Relaxed structures from a DFT study of Zr on In's site at the I1 stacking fault on (0001) in InN (P63mc)

They can include metastable forms and reference structures, such as a clean host or a free molecule. Learned potentials proposed many of the starting structures, and made any amorphous part.

A guest at one site (In107N108Zr, charge +1), relaxed in r2SCAN:
216
Lattice="10.6427 -6.1446 0 0 12.2892 0 -1.7738 1.0241 25.7689" pbc="T T T"
N 3.547 0.007 2.147
N 1.78 3.068 2.147
N 5.315 3.068 2.148
N 5.321 -3.071 2.156
N 8.87 -3.073 2.156
N 0 0 2.155
N 7.094 0 2.155
N 8.867 3.071 2.156
N 0.001 6.143 2.156
N 3.547 6.144 2.155
N 7.094 6.143 2.156
N 1.774 9.218 2.156
In 7.095 -4.097 2.856
In 1.773 -1.024 2.856
In 5.322 -1.024 2.856
In 8.869 -1.025 2.856
In 0 2.047 2.855
In 3.547 2.048 2.866
In 7.095 2.047 2.856
In 1.774 5.121 2.855
In 5.321 5.121 2.856
In 8.868 5.12 2.856
In 0 8.193 2.856
In 3.547 8.193 2.856
N 7.097 -4.095 5.021
N 1.777 -1.022 5.019
N 5.322 -1.022 5.019
N 8.87 -1.023 5.021
N 3.55 2.049 5.025
N 0.004 2.05 5.019
N 7.095 2.05 5.019
N 1.776 5.12 5.019
N 5.323 5.12 5.019
N 8.871 5.122 5.021
N 0.002 8.194 5.021
N 3.55 8.193 5.021
In 5.323 -3.071 5.718
In 8.871 -3.071 5.718
In 0.002 0.001 5.718
In 3.549 0 5.722
In 7.097 0.001 5.718
In 1.775 3.074 5.722
In 5.324 3.074 5.722
In 8.871 3.073 5.718
In 0.002 6.145 5.718
In 3.549 6.145 5.718
In 7.097 6.146 5.718
In 1.776 9.218 5.718
N 5.324 -3.07 7.885
N 8.873 -3.071 7.885
N 0.003 0.002 7.885
N 3.551 0.002 7.888
N 7.098 0.002 7.885
N 1.777 3.074 7.887
N 5.324 3.074 7.888
N 8.872 3.074 7.885
N 0.003 6.146 7.885
N 3.551 6.146 7.885
N 7.098 6.146 7.885
N 1.777 9.219 7.885
In 7.099 -4.094 8.579
In 1.776 -1.023 8.58
In 5.325 -1.022 8.58
In 8.872 -1.022 8.579
In 0.003 2.05 8.581
In 7.099 2.05 8.58
In 3.55 2.05 8.582
In 1.777 5.123 8.581
In 5.325 5.123 8.58
In 8.872 5.122 8.579
In 0.003 8.194 8.579
In 3.551 8.194 8.579
N 7.098 -4.095 10.748
N 1.776 -1.023 10.749
N 5.324 -1.022 10.749
N 8.871 -1.023 10.748
N 0.003 2.05 10.75
N 7.097 2.05 10.749
N 1.776 5.122 10.75
N 5.324 5.122 10.749
N 8.872 5.122 10.748
N 0.003 8.194 10.748
N 3.55 8.194 10.748
N 3.55 2.05 10.75
In 5.324 -3.071 11.441
In 8.872 -3.071 11.442
In 0.003 0.001 11.442
In 3.55 0.001 11.442
In 7.097 0.002 11.442
In 1.776 3.074 11.444
In 5.324 3.074 11.442
In 8.872 3.074 11.441
In 0.002 6.145 11.442
In 3.55 6.146 11.442
In 7.098 6.146 11.441
In 1.776 9.217 11.441
N 5.322 -3.072 13.619
N 8.871 -3.071 13.621
N 0.002 0.001 13.621
N 3.548 0.001 13.621
N 7.095 0.001 13.62
N 1.775 3.073 13.623
N 5.321 3.073 13.621
N 8.87 3.073 13.619
N 0.001 6.144 13.621
N 3.548 6.144 13.621
N 7.097 6.145 13.62
N 1.775 9.216 13.62
In 8.87 -5.12 14.312
In 3.548 -2.048 14.311
In 7.096 -2.048 14.311
In 1.775 1.025 14.316
In 5.322 1.025 14.312
In 8.87 1.024 14.311
In 0.001 4.096 14.316
In 3.548 4.096 14.316
In 7.096 4.097 14.311
In 1.774 7.168 14.312
In 5.322 7.169 14.311
In 0.001 10.241 14.311
N 7.094 -2.05 16.485
N 1.772 1.024 16.493
N 5.319 1.023 16.488
N 8.868 1.022 16.485
N -0.001 4.094 16.493
N 3.544 4.094 16.493
N 7.092 4.094 16.485
N 1.772 7.166 16.488
N 5.318 7.167 16.485
N 8.867 7.168 16.488
N -0.002 10.24 16.485
N 3.546 10.24 16.485
In 8.865 -3.074 17.169
In 3.546 -0.003 17.169
In 7.094 -0.002 17.166
In 1.772 3.071 17.175
In 5.321 3.071 17.169
In 8.867 3.071 17.166
In -0.002 6.145 17.169
In 3.546 6.144 17.169
In 7.093 6.143 17.166
In 1.772 9.216 17.166
In 5.319 9.215 17.166
In -0.003 12.287 17.169
N 8.865 -3.073 19.35
N 3.543 -0.003 19.35
N 7.091 -0.002 19.341
N 5.318 3.071 19.35
N 8.866 3.07 19.341
N -0.005 6.142 19.35
N 3.546 6.142 19.35
N 7.093 6.143 19.341
N 1.77 9.213 19.341
N 5.318 9.215 19.341
N -0.002 12.286 19.35
N 1.771 3.07 19.365
In 7.087 -2.048 20.025
In 1.77 1.012 20.015
In 5.32 1.021 20.026
In 8.861 1.024 20.025
In -0.012 4.099 20.015
In 3.553 4.099 20.015
In 7.096 4.097 20.025
In 1.77 7.169 20.027
In 5.322 7.169 20.025
In 8.863 7.165 20.026
In -0.003 10.234 20.025
In 3.544 10.234 20.025
N 7.095 -2.049 22.198
N 5.315 1.023 22.199
N 8.866 1.018 22.198
N 1.77 1.085 22.228
N 0.051 4.063 22.228
N 3.49 4.063 22.228
N 7.088 4.095 22.198
N 1.77 7.163 22.199
N 5.317 7.163 22.198
N 8.868 7.168 22.199
N -0.001 10.241 22.198
N 3.541 10.241 22.198
In 8.849 -3.08 22.896
In 3.557 -0.014 22.896
In 7.091 -0.002 22.896
Zr 1.771 3.07 22.879
In 5.335 3.064 22.897
In 8.866 3.07 22.894
In 7.092 6.142 22.896
In -0.007 6.16 22.896
In 3.548 6.16 22.897
In 1.77 9.214 22.896
In 5.318 9.215 22.894
In -0.017 12.276 22.896
N 1.772 3.071 24.964
N 8.87 -3.074 25.058
N -0.001 0.001 25.058
N 3.544 0.001 25.058
N 7.093 -0.002 25.061
N 5.316 3.071 25.058
N 8.867 3.071 25.059
N -0.001 6.14 25.058
N 3.544 6.14 25.058
N 7.092 6.143 25.061
N 1.771 9.216 25.061
N 5.319 9.215 25.059
In 7.091 -2.049 25.761
In 1.771 1.01 25.763
In 5.322 1.021 25.762
In 8.865 1.024 25.761
In -0.013 4.101 25.763
In 3.556 4.101 25.763
In 7.095 4.095 25.762
In 1.771 7.171 25.762
In 5.321 7.168 25.762
In 8.864 7.165 25.762
In -0.003 10.238 25.761
In 3.546 10.238 25.762

A guest at one site (In107N108Zr, charge +1), relaxed in r2SCAN:
216
Lattice="10.6427 -6.1446 0 0 12.2892 0 -1.7738 1.0241 25.7689" pbc="T T T"
N -0.001 0 2.056
N 5.32 -3.072 2.153
N 8.87 -3.075 2.15
N 3.544 0 2.15
N 7.095 0 2.151
N 1.772 3.07 2.15
N 5.321 3.073 2.153
N 8.87 3.075 2.15
N 0 6.144 2.153
N 3.547 6.145 2.151
N 7.098 6.145 2.15
N 1.772 9.22 2.15
In 7.092 -4.095 2.854
In 1.784 -1.03 2.855
In 5.323 -1.025 2.854
In 8.868 -1.022 2.854
In 7.093 2.047 2.854
In 0 2.061 2.855
In 3.55 2.05 2.854
In 1.774 5.123 2.854
In 5.319 5.12 2.854
In 8.858 5.114 2.855
In 0 8.19 2.854
In 3.549 8.192 2.854
N 7.095 -4.097 5.016
N 1.767 -1.02 5.008
N 5.319 -1.024 5.017
N 8.869 -1.026 5.017
N -0.001 2.041 5.008
N 3.547 2.048 5.016
N 7.096 2.049 5.017
N 1.773 5.119 5.017
N 5.322 5.121 5.017
N 8.875 5.124 5.008
N -0.001 8.193 5.016
N 3.546 8.194 5.017
In 5.32 -3.072 5.717
In 8.868 -3.073 5.716
In -0.001 0 5.727
In 3.547 0.001 5.717
In 7.094 0 5.717
In 1.774 3.072 5.717
In 5.321 3.072 5.717
In 8.869 3.072 5.717
In -0.001 6.144 5.717
In 3.547 6.144 5.717
In 7.095 6.145 5.716
In 1.772 9.216 5.717
N 5.321 -3.073 7.882
N 8.87 -3.074 7.88
N -0.001 0 7.886
N 3.545 -0.001 7.88
N 7.094 0 7.882
N 1.772 3.071 7.88
N 5.32 3.072 7.882
N 8.868 3.074 7.88
N -0.001 6.145 7.882
N 3.547 6.144 7.882
N 7.096 6.143 7.88
N 1.773 9.218 7.88
In 7.095 -4.097 8.579
In 1.774 -1.025 8.583
In 5.32 -1.024 8.579
In 8.868 -1.025 8.579
In -0.001 2.049 8.583
In 3.546 2.048 8.579
In 7.095 2.048 8.579
In 1.773 5.12 8.579
In 5.321 5.12 8.579
In 8.867 5.12 8.583
In -0.001 8.193 8.579
In 3.547 8.193 8.579
N 7.095 -4.097 10.745
N 1.773 -1.024 10.749
N 5.321 -1.024 10.746
N 8.868 -1.025 10.746
N 0 2.048 10.748
N 3.547 2.048 10.746
N 7.095 2.048 10.746
N 1.774 5.12 10.746
N 5.321 5.12 10.746
N 8.869 5.12 10.748
N 0 8.193 10.746
N 3.547 8.193 10.746
In 5.321 -3.073 11.443
In 8.868 -3.073 11.444
In -0.001 0 11.446
In 3.547 0 11.444
In 7.095 -0.001 11.443
In 1.774 3.072 11.444
In 5.321 3.072 11.443
In 8.868 3.071 11.444
In -0.001 6.144 11.443
In 3.547 6.144 11.443
In 7.094 6.145 11.444
In 1.773 9.216 11.444
N 5.321 -3.073 13.619
N 8.868 -3.073 13.62
N -0.001 0 13.621
N 3.547 0 13.62
N 7.095 -0.001 13.619
N 1.773 3.072 13.62
N 5.321 3.072 13.619
N 8.869 3.072 13.62
N -0.001 6.144 13.619
N 3.548 6.144 13.619
N 7.095 6.144 13.62
N 1.773 9.216 13.62
In 8.868 -5.121 14.317
In 3.547 -2.049 14.315
In 7.095 -2.049 14.315
In 1.773 1.023 14.316
In 5.321 1.024 14.314
In 8.868 1.023 14.315
In -0.001 4.096 14.316
In 3.547 4.096 14.315
In 7.095 4.096 14.316
In 1.773 7.168 14.314
In 5.321 7.168 14.316
In -0.001 10.241 14.316
N 8.869 -5.121 16.49
N 3.548 -2.049 16.487
N 7.096 -2.05 16.488
N 1.772 1.023 16.489
N 5.321 1.024 16.486
N 8.869 1.024 16.487
N -0.001 4.095 16.488
N 3.547 4.096 16.487
N 7.095 4.097 16.488
N 1.774 7.168 16.486
N 5.322 7.168 16.488
N -0.001 10.241 16.489
In 5.322 -3.073 17.173
In 8.869 -3.073 17.176
In -0.001 0 17.176
In 3.547 0 17.172
In 7.095 -0.001 17.172
In 1.773 3.072 17.173
In 5.321 3.072 17.172
In 8.869 3.072 17.173
In 0 6.144 17.172
In 3.548 6.144 17.172
In 7.095 6.144 17.176
In 1.773 9.216 17.172
N 5.322 -3.073 19.349
N 3.547 0 19.347
N 7.095 -0.001 19.347
N 1.773 3.072 19.349
N 5.322 3.072 19.347
N 8.869 3.072 19.349
N 0 6.143 19.347
N 3.548 6.145 19.347
N 1.773 9.217 19.347
N 8.869 -3.074 19.354
N -0.001 0 19.354
N 7.097 6.145 19.354
In 8.869 -5.121 20.036
In 3.547 -2.048 20.027
In 7.094 -2.048 20.031
In 1.775 1.024 20.03
In 5.321 1.024 20.027
In 8.869 1.023 20.027
In 0.001 4.097 20.03
In 3.548 4.096 20.027
In 7.095 4.095 20.03
In 1.774 7.168 20.027
In 5.32 7.169 20.03
In 0 10.239 20.03
N 8.869 -5.121 22.226
N 3.549 -2.049 22.202
N 7.096 -2.048 22.211
N 1.774 1.022 22.211
N 5.321 1.024 22.203
N 8.869 1.025 22.202
N -0.001 4.097 22.211
N 3.546 4.095 22.202
N 7.094 4.096 22.211
N 1.774 7.168 22.203
N 5.321 7.167 22.211
N 0.001 10.241 22.211
In 5.319 -3.071 22.888
In 8.869 -3.062 22.876
In 0.009 -0.005 22.876
In 3.552 -0.003 22.886
In 7.096 0.005 22.886
In 1.776 3.073 22.888
In 5.317 3.07 22.886
In 8.869 3.07 22.887
In 0 6.149 22.886
In 3.543 6.142 22.886
In 7.086 6.139 22.876
In 1.778 9.215 22.886
N 5.324 -3.073 25.06
N 8.869 -3.135 25.089
N -0.055 0.032 25.089
N 3.544 -0.001 25.059
N 7.098 -0.002 25.06
N 1.771 3.071 25.06
N 5.322 3.076 25.059
N 8.869 3.075 25.06
N -0.003 6.142 25.059
N 3.551 6.143 25.059
N 7.149 6.176 25.089
N 1.773 9.221 25.059
Zr 8.869 -5.12 25.74
In 3.548 -2.048 25.757
In 7.081 -2.036 25.758
In 1.79 1.03 25.757
In 5.321 1.024 25.755
In 0.013 4.108 25.758
In 3.547 4.096 25.757
In 7.092 4.079 25.757
In -1.774 7.169 25.757
In 1.774 7.169 25.755
In 5.304 7.175 25.757
In 0.003 10.224 25.757
